Relaxed surfaces of BaGeS3 (P21/c)

Miller indices refer to the conventional cell with roughly a = 15.6 Å, b = 5.8 Å, c = 13.5 Å, beta = 115.4°. A slab's termination, or an adsorbate's site, needn't be the most stable one. Unless it was free, the lattice is the bulk crystal's, which may come from another functional.

A (100) slab (8 Ba, 8 Ge and 24 S atoms), relaxed in r2SCAN+rVV10 with the first 20 atoms held:
40
Lattice="5.7636 0 0 0 13.3971 0 0 0 27.5734" pbc="T T F"
Ge 4.872 3.676 11.394
S 1.39 3.782 11.424
Ge 3.773 10.375 11.394
S 1.491 10.481 11.424
S 4.326 5.749 11.771
S 4.32 12.447 11.771
Ba 1.493 0.586 12.236
Ba 1.389 7.284 12.236
S 4.386 2.122 12.824
S 4.259 8.82 12.824
S 1.478 5.507 14.782
S 1.404 12.205 14.782
Ba 4.339 3.955 15.347
Ba 4.307 10.654 15.347
S 1.443 2.445 15.833
S 1.439 9.144 15.833
Ge 0.906 0.37 16.201
S 4.387 0.458 16.159
Ge 1.976 7.068 16.201
S 4.258 7.156 16.159
S 1.499 4.732 7.855
S 1.382 11.43 7.855
Ba 4.334 6.302 8.634
Ba 4.311 13 8.634
S 1.459 1.074 9.011
S 1.423 7.772 9.011
S 4.252 3.1 9.292
Ge 1.946 3.194 9.28
S 4.394 9.799 9.292
Ge 0.936 9.892 9.28
S 1.363 6.49 18.303
Ge 4.821 6.576 18.304
S 1.519 13.189 18.303
Ge 3.825 13.275 18.304
S 4.338 4.455 18.574
S 4.307 11.154 18.574
Ba 1.43 2.992 18.963
Ba 1.452 9.691 18.963
S 4.269 1.417 19.73
S 4.376 8.115 19.73

A (11-2) slab (24 Ba, 24 Ge and 72 S atoms), relaxed in r2SCAN+rVV10 with the first 48 atoms held:
120
Lattice="16.3007 0 0 -6.7771 14.8882 0 0 0 28.528" pbc="T T F"
S 14.862 2.268 11.794
S -0.683 7.083 11.797
S 3.368 9.782 11.89
S 4.105 14.567 11.853
S 4.783 2.854 12.269
S -2.73 12.957 12.306
S 8.835 5.553 12.362
S 9.59 10.368 12.366
Ge 2.775 2.364 12.92
S 11.376 3 12.889
Ge -2.346 10.92 12.942
S 6.202 11.607 12.9
S 1.475 4.218 12.977
S -0.118 10.515 12.987
Ba 6.18 0.348 13.493
Ba 5.936 5.74 13.463
Ba 10.953 7.809 13.517
Ba -5.566 13.24 13.541
Ge 9.572 4.062 13.754
S 13.5 5.71 13.824
S 2.983 7.213 13.839
Ge 7.925 10.41 13.753
S 1.962 13.156 13.827
S 7.747 14.66 13.844
S 2.443 1.135 14.684
S 8.227 2.639 14.701
S 7.207 8.582 14.689
S -3.31 10.085 14.704
Ge 2.264 5.384 14.775
Ge 0.618 11.732 14.774
Ba 10.787 0.559 15.035
Ba -0.545 2.554 14.987
Ba -0.764 7.985 15.011
Ba 4.254 10.055 15.065
S 10.307 5.28 15.541
S 3.988 4.188 15.628
Ge 12.535 4.875 15.586
S 8.714 11.577 15.551
S -1.186 12.795 15.639
Ge 7.415 13.431 15.608
S 12.92 2.838 16.222
S 0.599 5.427 16.162
S 1.355 10.242 16.166
S 5.406 12.94 16.259
S 6.821 6.013 16.638
S 6.085 1.227 16.675
S 10.873 8.712 16.731
S -4.672 13.527 16.734
S -4.022 14.576 7.691
S 6.87 2.27 7.842
S 11.498 9.857 7.801
S 7.475 7.166 7.928
S 2.404 14.333 8.445
S 3.911 8.114 8.451
S 15.7 0.922 8.688
S -2.27 7.282 8.69
Ge -5.751 14.353 8.846
Ge 12.034 8.163 8.901
Ge 7.621 0.694 9.153
Ba 4.157 2.348 9.238
Ge 5.684 7.2 9.173
Ba 8.437 4.517 9.292
Ba 8.582 9.689 9.308
Ba -2.704 12.105 9.266
S 11.325 2.678 9.42
S 1.118 3.98 9.409
S -0.164 10.082 9.395
S 5.848 11.424 9.449
S 10.098 12.689 10.088
S 5.315 5.27 10.239
S 10.744 7.025 10.151
S -0.797 14.474 10.203
Ge 0.219 2.309 10.386
Ge -1.327 8.584 10.386
Ba 2.376 6.796 10.726
Ba 1.911 12.342 10.698
Ba 13.262 4.78 10.81
Ba 6.924 14.109 10.784
Ge 10.45 1.714 11.15
S 8.219 1.917 11.163
S 6.522 8.288 11.193
Ge 5.381 10.219 11.193
S 1.862 0.984 11.301
S -3.212 9.564 11.292
S 13.401 6.231 17.236
S 8.327 14.811 17.227
Ge 4.809 5.576 17.335
S 3.667 7.506 17.335
S 1.971 13.878 17.365
Ge -0.261 14.08 17.378
Ba 3.266 1.686 17.744
Ba -3.073 11.015 17.718
Ba 8.279 3.452 17.83
Ba 7.814 8.998 17.802
Ge 11.516 7.211 18.142
Ge 9.97 13.485 18.142
S 10.986 1.321 18.325
S 4.875 10.525 18.289
S 0.092 3.106 18.44
S -0.555 8.77 18.377
S 4.342 4.37 19.079
S 10.354 5.712 19.133
S 9.071 11.814 19.119
S -1.136 13.117 19.108
Ba 1.608 6.105 19.22
Ba 1.752 11.277 19.236
Ba 12.894 3.69 19.262
Ba 6.033 13.446 19.29
Ge 9.345 0.212 19.375
Ge 4.506 8.595 19.356
Ge -1.844 7.631 19.627
Ge -0.36 1.442 19.682
S -3.841 8.513 19.838
S -5.51 14.872 19.84
S 7.785 1.462 20.083
S 6.278 7.68 20.077
S 2.714 8.628 20.6
S -1.308 5.938 20.727
S 3.32 13.524 20.686
S 14.212 1.218 20.837

A (010) slab (16 Ba, 16 Ge and 48 S atoms), relaxed in r2SCAN+rVV10 with the first 40 atoms held:
80
Lattice="13.3971 0 0 -6.6286 13.7316 0 0 0 25.5442" pbc="T T F"
Ge 6.998 5.84 10.796
Ge -3.537 12.7 10.782
S 10.411 1.062 11.281
Ba 0.516 1.874 11.279
S 5.437 4.42 11.294
S 2.375 5.471 11.329
S 9.074 5.471 11.333
S -0.318 7.935 11.267
Ba -3.815 8.747 11.315
Ba 2.883 8.747 11.347
S -1.982 11.27 11.268
S -5.609 12.323 11.328
S 1.09 12.323 11.334
S 3.713 1.062 11.382
Ba 7.214 1.874 11.383
S -1.262 4.42 11.368
S 6.381 7.935 11.396
S 4.717 11.27 11.395
Ge 0.3 5.84 11.866
Ge 3.162 12.7 11.881
Ge 3.606 1.032 13.664
Ge 6.469 7.892 13.678
S 2.052 2.462 14.149
S 0.388 5.797 14.149
S 5.679 1.409 14.21
S 12.377 1.409 14.216
Ba 3.885 4.985 14.197
Ba 10.584 4.985 14.229
S -2.305 8.261 14.211
S 4.393 8.261 14.215
S 1.332 9.311 14.25
S 8.03 9.311 14.176
Ba -0.446 11.858 14.161
S 3.056 12.67 14.163
S 8.75 2.462 14.277
S 7.086 5.797 14.278
Ba 6.253 11.858 14.265
S -3.643 12.67 14.263
Ge -0.23 7.892 14.748
Ge 10.305 1.032 14.762
S 5.775 1.518 8.234
S 0.485 5.781 8.208
S 2.947 12.818 8.185
S 2.122 2.589 8.278
S 4.399 8.599 8.293
Ge 3.707 1.224 8.388
S 12.261 1.553 8.44
S -2.287 8.129 8.438
S 8.004 9.64 8.371
S 6.987 6.054 8.496
Ge 6.466 8.23 8.494
S 1.309 9.287 8.52
S -3.554 12.808 8.479
S 8.738 2.658 8.621
Ba 10.883 4.91 8.584
Ba 3.599 5.332 8.562
Ba -0.167 11.92 8.573
Ba 5.927 12.088 8.636
Ge 10.17 1.058 8.909
Ge -0.191 7.748 8.893
Ge -3.402 12.674 16.635
Ge 6.96 5.984 16.651
Ba 0.841 1.643 16.908
S -1.97 11.074 16.924
Ba 6.935 1.812 16.971
S 5.459 4.445 17.024
S -0.219 7.678 17.048
Ba 3.17 8.4 16.982
Ba -4.114 8.822 16.96
S 10.322 0.924 17.065
Ge 0.303 5.501 17.05
S 9.055 5.603 17.106
S -5.493 12.178 17.104
S -1.236 4.092 17.173
Ge 3.061 12.507 17.156
S 2.369 5.133 17.251
S 6.284 7.951 17.336
S 4.646 11.143 17.266
S 0.993 12.214 17.31
S 3.821 0.913 17.359
